Relaxed structures: Li2O

In Li2O, one Li atom in 32 (4-fold site) was replaced by Si, Sn or Au. All runs used one cell of 48 atoms, in which the atoms and the lattice relaxed.

Li2O (Pnma), relaxed in r2SCAN+D3(BJ):
{"group": "Pnma", "cell": {"a": 5.004, "b": 3.05, "c": 5.74}, "sites": [["Li", "4c", 0.0141, 0.25, 0.162], ["Li", "4c", 0.1423, 0.25, 0.5788], ["O", "4c", 0.2449, 0.75, 0.3985]]}

Si substituting for Li (4-fold site) in Li2O (Pnma), 1 in 32, spin-polarized, relaxed in HSE06 (doubtful: the result may have an error that comes from the set-up or the analysis):
48
Lattice="-4.7938 -0.1121 -6.0408 5.3984 -0.0549 -6.5644 5.0576 -6.4156 -0.3516" pbc="T T T"
Li 0.895 -1.09 -11.615
Li 2.988 -4.057 -10.735
Li 6.286 -5.534 -10.608
Li 2.763 -1.565 -10.597
O 4.406 -5.713 -10.449
O 4.316 -2.621 -10.439
Li 0.925 -2.951 -9.848
Li 4.998 -4.093 -9.343
O 1.883 -4.406 -9.055
Li 3.168 -5.746 -9.049
O 1.867 -1.352 -8.962
Li 0.029 -0.908 -8.971
Li 7.452 -5.956 -8.803
Li 3.052 -2.943 -8.771
Li 7.216 -4.044 -7.618
O 4.327 -3.779 -7.558
Li 4.9 -5.621 -7.439
Li 0.257 -2.603 -7.391
Li 5.568 -2.207 -7.414
O -0.943 -0.925 -7.234
Li 2.352 -4.118 -7.108
Li 2.334 -1.144 -7.072
O 6.706 -5.737 -6.873
O -0.988 -4.024 -6.824
O 4.221 -0.837 -6.673
Li -2.705 -0.543 -6.731
Li 8.541 -5.503 -6.364
Li 3.846 -2.657 -6.068
Li 5.647 -4.274 -6.049
O 1.582 -2.555 -5.972
O 6.632 -2.66 -5.875
Li -1.688 -2.454 -5.853
Li 0.505 -0.805 -5.833
O 2.1 -6.186 -5.367
Li 0.066 -3.586 -5.284
Si 3.599 -5.553 -4.886
Li 3.422 -0.804 -4.804
Li 2.427 -3.238 -4.479
O 3.894 -2.285 -3.804
Li 5.704 -5.774 -3.458
Li 0.692 -2.243 -3.427
O 3.757 -5.73 -3.221
O 1.493 -3.98 -3.007
Li 3.504 -3.923 -2.714
Li 2.755 -1.752 -2.387
Li -0.946 -1.067 -2.428
O 1.045 -0.933 -2.175
Li 4.587 -5.657 -1.415

Si substituting for Li (4-fold site) in Li2O (Pnma), 1 in 32, spin-polarized, relaxed in PBEsol (doubtful: the result may have an error that comes from the set-up or the analysis):
48
Lattice="-4.8493 -0.023 -5.9841 5.2325 -0.0366 -6.3211 5.0483 -6.4157 -0.1994" pbc="T T T"
Li 0.387 -0.942 -11.269
Li 2.824 -4.057 -10.436
Li 2.587 -1.401 -10.357
O 4.169 -5.635 -10.049
Li 6.132 -5.637 -9.956
O 4.078 -2.57 -10.038
Li 0.836 -2.674 -9.681
Li 4.776 -4.04 -8.972
O 1.622 -1.062 -8.774
Li -0.253 -0.836 -8.764
O 1.495 -4.166 -8.7
Li 2.837 -5.632 -8.587
Li 2.857 -2.819 -8.434
Li 7.501 -5.748 -8.332
Li 5.346 -2.289 -7.268
O 4.061 -3.82 -7.241
Li 0.296 -2.579 -7.151
Li 4.827 -5.654 -7.125
Li 7.167 -3.973 -7.126
O -1.01 -1.036 -7.014
Li 2.136 -0.992 -6.864
O 4.096 -0.825 -6.761
Li 2.186 -4.153 -6.711
O -0.957 -4.037 -6.641
Li -2.865 -0.711 -6.556
O 6.588 -5.671 -6.258
Li 8.504 -5.631 -6.009
Li 5.384 -4.097 -5.776
Li 3.557 -2.474 -5.826
O 6.538 -2.49 -5.766
Li -1.563 -2.412 -5.702
O 1.497 -2.45 -5.623
Li 0.302 -0.806 -5.569
O 1.859 -5.834 -5.307
Li 0.071 -3.827 -5.079
Si 3.499 -5.538 -4.824
Li 2.707 -0.75 -4.268
Li 2.406 -3.356 -4.21
O 3.857 -2.247 -3.8
Li 5.658 -5.657 -3.569
Li 0.682 -2.211 -3.518
O 3.725 -5.676 -3.154
O 1.443 -3.887 -2.705
Li 3.987 -3.91 -2.635
O 1.269 -0.745 -2.486
Li -0.922 -0.965 -2.442
Li 2.697 -2.001 -2.251
Li 4.841 -5.611 -1.355

Si substituting for Li (4-fold site) in Li2O (Pnma), 1 in 32, spin-polarized, relaxed in r2SCAN (doubtful: the result may have an error that comes from the set-up or the analysis):
48
Lattice="-4.8296 -0.0692 -6.0438 5.3165 -0.0933 -6.4696 5.0856 -6.467 -0.2975" pbc="T T T"
Li 0.704 -1.09 -11.474
Li 2.941 -4.151 -10.614
Li 2.675 -1.569 -10.514
Li 6.195 -5.57 -10.436
O 4.312 -5.763 -10.319
O 4.219 -2.663 -10.313
Li 0.868 -2.944 -9.778
Li 4.909 -4.124 -9.2
O 1.784 -4.415 -8.965
Li 2.984 -5.898 -8.924
O 1.767 -1.37 -8.86
Li -0.076 -0.905 -8.917
Li 2.97 -2.97 -8.675
Li 7.395 -5.992 -8.641
Li 7.197 -4.077 -7.444
O 4.246 -3.813 -7.441
Li 5.502 -2.252 -7.363
Li 4.838 -5.681 -7.336
Li 0.304 -2.589 -7.35
O -0.997 -0.971 -7.167
Li 2.329 -4.219 -7.007
Li 2.267 -1.135 -6.994
O -0.952 -4.027 -6.79
O 6.67 -5.78 -6.715
O 4.158 -0.857 -6.658
Li -2.793 -0.664 -6.639
Li 8.545 -5.596 -6.268
Li 5.568 -4.265 -5.969
Li 3.751 -2.649 -5.996
O 6.612 -2.646 -5.857
O 1.558 -2.514 -5.837
Li -1.635 -2.444 -5.834
Li 0.426 -0.789 -5.758
O 2.041 -6.162 -5.317
Li 0.062 -3.611 -5.235
Si 3.566 -5.579 -4.836
Li 3.237 -0.829 -4.735
Li 2.423 -3.284 -4.398
O 3.893 -2.304 -3.802
Li 5.669 -5.812 -3.49
Li 0.689 -2.207 -3.471
O 3.743 -5.77 -3.172
O 1.504 -3.964 -2.916
Li 3.564 -3.962 -2.665
Li -0.983 -1.035 -2.366
Li 2.734 -1.849 -2.344
O 1.089 -0.874 -2.236
Li 4.726 -5.665 -1.408

Au substituting for Li (4-fold site) in Li2O (Pnma), 1 in 32, relaxed in HSE06 (doubtful: the result may have an error that comes from the set-up or the analysis):
48
Lattice="-4.9852 0 -5.8927 5.2329 0 -6.1073 5.1091 -6.3956 -0.1073" pbc="T T T"
Li 0.29 -0.706 -11.195
Li 2.793 -3.967 -9.963
Li 2.528 -1.409 -9.98
O 4.044 -2.43 -9.658
O 4.057 -5.596 -9.646
Li 0.811 -2.434 -9.458
Li 5.976 -5.596 -9.35
Li 4.653 -3.982 -8.61
O 1.521 -3.952 -8.527
O 1.471 -0.876 -8.509
Li -0.456 -0.815 -8.502
Li 2.739 -5.596 -8.203
Li 7.927 -5.596 -8.214
Li 2.878 -2.499 -8.05
Li 5.299 -2.345 -7.004
Li 0.19 -2.451 -6.897
O 4.03 -3.798 -6.797
Li 4.809 -5.596 -6.701
Li 7.046 -4.031 -6.748
O -1.079 -0.999 -6.689
O 3.926 -0.782 -6.663
O -1.183 -4.015 -6.556
Li 2.069 -4.027 -6.646
Li 1.937 -0.766 -6.641
Li -3.04 -0.77 -6.539
O 1.273 -5.596 -5.849
Li 8.45 -5.596 -5.659
O 6.428 -5.596 -5.603
Li 3.433 -2.342 -5.633
Li -1.676 -2.455 -5.526
O 6.54 -2.351 -5.534
O 1.431 -2.446 -5.427
Li 5.276 -3.92 -5.281
Li 0.166 -4.091 -5.195
Li 0.167 -0.877 -5.173
Au 2.909 -5.596 -4.703
Li 2.404 -3.387 -3.98
Li 2.669 -0.83 -3.963
O 3.921 -2.367 -3.658
Li 5.985 -5.596 -3.64
Li 0.687 -2.363 -3.458
O 4.221 -5.596 -3.227
Li 4.474 -3.914 -2.608
O 1.347 -3.921 -2.509
Li -0.635 -0.883 -2.5
O 1.397 -0.845 -2.527
Li 2.754 -2.298 -2.05
Li 4.94 -5.596 -1.235

Au substituting for Li (4-fold site) in Li2O (Pnma), 1 in 32, relaxed in PBEsol (doubtful: the result may have an error that comes from the set-up or the analysis):
48
Lattice="-5.0399 0 -5.8938 5.2164 0 -6.0461 5.1281 -6.3937 -0.0761" pbc="T T T"
Li 0.174 -0.72 -11.103
Li 2.712 -3.963 -9.926
Li 2.48 -1.395 -9.923
O 4.027 -5.595 -9.595
O 4.01 -2.427 -9.615
Li 0.768 -2.443 -9.417
Li 5.978 -5.595 -9.297
Li 4.605 -3.986 -8.563
Li -0.523 -0.809 -8.487
O 1.463 -3.955 -8.445
O 1.413 -0.892 -8.441
Li 2.741 -5.595 -8.104
Li 7.939 -5.595 -8.11
Li 2.839 -2.494 -7.985
Li 5.335 -2.38 -6.977
Li 0.207 -2.415 -6.901
Li 4.836 -5.595 -6.673
O 3.993 -3.808 -6.748
O -1.135 -0.988 -6.672
O -1.232 -4.021 -6.554
Li 2.021 -4.02 -6.566
Li 7.021 -4.037 -6.642
Li 1.893 -0.758 -6.566
O 3.896 -0.775 -6.63
Li -3.107 -0.775 -6.489
O 1.219 -5.595 -5.76
Li 8.468 -5.595 -5.605
Li 3.418 -2.337 -5.608
O 6.434 -5.595 -5.523
Li -1.71 -2.458 -5.532
O 6.537 -2.368 -5.456
O 1.409 -2.427 -5.38
Li 5.187 -3.935 -5.174
Li 0.086 -4.076 -5.133
Li 0.059 -0.861 -5.098
Au 2.907 -5.595 -4.682
Li 2.392 -3.4 -3.953
Li 2.623 -0.832 -3.956
Li 6.026 -5.595 -3.583
O 3.922 -2.369 -3.645
Li 0.68 -2.352 -3.447
O 4.251 -5.595 -3.231
Li 4.459 -3.909 -2.56
O 1.324 -3.903 -2.471
Li -0.669 -0.886 -2.484
O 1.375 -0.84 -2.476
Li 2.751 -2.302 -2.015
Li 5.026 -5.595 -1.229

Au substituting for Li (4-fold site) in Li2O (Pnma), 1 in 32, relaxed in r2SCAN (doubtful: the result may have an error that comes from the set-up or the analysis):
48
Lattice="-5.0269 0 -5.8957 5.2157 0 -6.0589 5.1213 -6.3915 -0.0816" pbc="T T T"
Li 0.2 -0.712 -11.132
Li 2.734 -3.962 -9.932
Li 2.486 -1.398 -9.934
O 4.031 -5.593 -9.607
O 4.014 -2.423 -9.623
Li 0.776 -2.438 -9.43
Li 5.97 -5.593 -9.299
Li 4.613 -3.982 -8.572
O 1.476 -3.95 -8.47
O 1.422 -0.889 -8.455
Li -0.509 -0.811 -8.49
Li 2.729 -5.593 -8.131
Li 7.925 -5.593 -8.126
Li 2.843 -2.49 -8
Li 5.319 -2.37 -6.983
Li 0.198 -2.423 -6.901
O 3.998 -3.803 -6.759
Li 4.819 -5.593 -6.672
Li 7.022 -4.032 -6.664
O -1.123 -0.991 -6.677
O -1.225 -4.016 -6.552
Li 2.031 -4.02 -6.59
Li 1.901 -0.762 -6.582
O 3.897 -0.777 -6.634
Li -3.09 -0.773 -6.509
O 1.23 -5.593 -5.796
Li 8.453 -5.593 -5.613
Li 3.416 -2.339 -5.612
O 6.425 -5.593 -5.54
Li -1.706 -2.454 -5.531
O 6.532 -2.359 -5.475
O 1.411 -2.435 -5.393
Li 0.105 -4.082 -5.155
Li 5.21 -3.923 -5.2
Li 0.089 -0.871 -5.118
Au 2.9 -5.593 -4.68
Li 2.392 -3.396 -3.957
Li 2.639 -0.831 -3.955
Li 6.008 -5.593 -3.593
O 3.92 -2.371 -3.646
Li 0.681 -2.356 -3.452
O 4.237 -5.593 -3.214
Li 4.468 -3.908 -2.567
O 1.327 -3.905 -2.478
Li -0.653 -0.885 -2.485
O 1.381 -0.844 -2.493
Li 2.749 -2.304 -2.023
Li 4.988 -5.593 -1.229

Au substituting for Li (4-fold site) in Li2O (Pnma), 1 in 32, relaxed in r2SCAN+D3(BJ) (doubtful: the result may have an error that comes from the set-up or the analysis):
48
Lattice="-5.0442 0 -5.8042 5.1531 0 -5.8958 5.0986 -6.2852 -0.0458" pbc="T T T"
Li 0.062 -0.742 -10.876
Li 2.618 -3.906 -9.738
Li 2.399 -1.367 -9.691
O 3.946 -5.5 -9.398
O 3.94 -2.378 -9.421
Li 0.716 -2.408 -9.241
Li 5.9 -5.5 -9.14
Li 4.506 -3.928 -8.401
Li -0.593 -0.786 -8.355
O 1.401 -3.875 -8.244
O 1.32 -0.877 -8.229
Li 7.844 -5.5 -7.898
Li 2.749 -5.5 -7.844
Li 2.792 -2.454 -7.787
Li 5.323 -2.423 -6.865
Li 0.225 -2.291 -6.819
Li 4.892 -5.5 -6.605
O 3.914 -3.788 -6.6
O -1.185 -0.926 -6.555
O 3.818 -0.774 -6.491
Li 6.965 -3.963 -6.43
O -1.281 -3.94 -6.446
Li 1.926 -3.941 -6.404
Li -3.173 -0.773 -6.358
Li 1.867 -0.751 -6.385
O 1.124 -5.5 -5.593
Li 8.41 -5.5 -5.46
Li 3.379 -2.326 -5.486
O 6.398 -5.5 -5.356
Li -1.719 -2.388 -5.44
O 1.373 -2.373 -5.26
O 6.472 -2.341 -5.305
Li 0.008 -3.971 -5.026
Li 5.093 -3.917 -5.001
Li -0.005 -0.797 -4.955
Au 2.871 -5.5 -4.596
Li 2.564 -0.808 -3.888
Li 2.345 -3.347 -3.841
O 3.886 -2.336 -3.571
Li 6.024 -5.5 -3.435
Li 0.662 -2.305 -3.392
O 4.246 -5.5 -3.173
Li 4.43 -3.836 -2.467
O 1.266 -3.836 -2.379
Li -0.669 -0.878 -2.421
O 1.346 -0.839 -2.394
Li 2.737 -2.26 -1.937
Li 5.005 -5.5 -1.197
